Relaxed structures from a DFT study of the gas-phase ligand exchange RhCl(CO)2 + SiH(CH3)3 → RhH(CO)2 + SiCl(CH3)3

They can include metastable forms and fragments. Learned potentials proposed many of the starting structures.

An intermediate (5 C, 1 Cl, 10 H, 2 O, 1 Rh and 1 Si atoms, singlet), relaxed in ωB97X-D3(BJ):
20
pbc="F F F"
Rh 1.168 1.486 0.231
C 2.405 0.757 -1.072
O 3.142 0.349 -1.825
C -0.046 2.277 1.517
O -0.739 2.751 2.274
Cl 2.945 1.811 1.721
C -0.173 -1.079 -1.816
H 0.848 -1.429 -2.033
H -0.837 -1.958 -1.854
H -0.478 -0.39 -2.619
Si -0.311 -0.282 -0.129
H 0.079 1.634 -0.888
C -2.108 0.129 0.192
H -2.71 -0.79 0.093
H -2.275 0.523 1.206
H -2.494 0.864 -0.531
C 0.303 -1.473 1.18
H 1.356 -1.745 1.014
H -0.302 -2.396 1.153
H 0.226 -1.039 2.188

The reactants' complex (5 C, 1 Cl, 10 H, 2 O, 1 Rh and 1 Si atoms, singlet), relaxed in ωB97X-D3(BJ):
20
pbc="F F F"
Rh 1.187 1.077 -1.115
C -0.137 2.371 -1.306
O -0.955 3.161 -1.404
C 1.898 1.347 -2.87
O 2.345 1.474 -3.902
Cl 2.835 -0.521 -0.785
C 0.633 -1.2 2.04
H 0.032 -2.059 2.381
H 0.781 -0.522 2.894
H 1.615 -1.567 1.709
Si -0.231 -0.345 0.636
H 0.763 0.912 0.515
C -0.593 -1.503 -0.775
H 0.319 -2.013 -1.11
H -1.31 -2.258 -0.404
H -1.05 -0.991 -1.633
C -1.783 0.529 1.192
H -2.496 -0.207 1.601
H -2.28 1.047 0.357
H -1.572 1.268 1.98
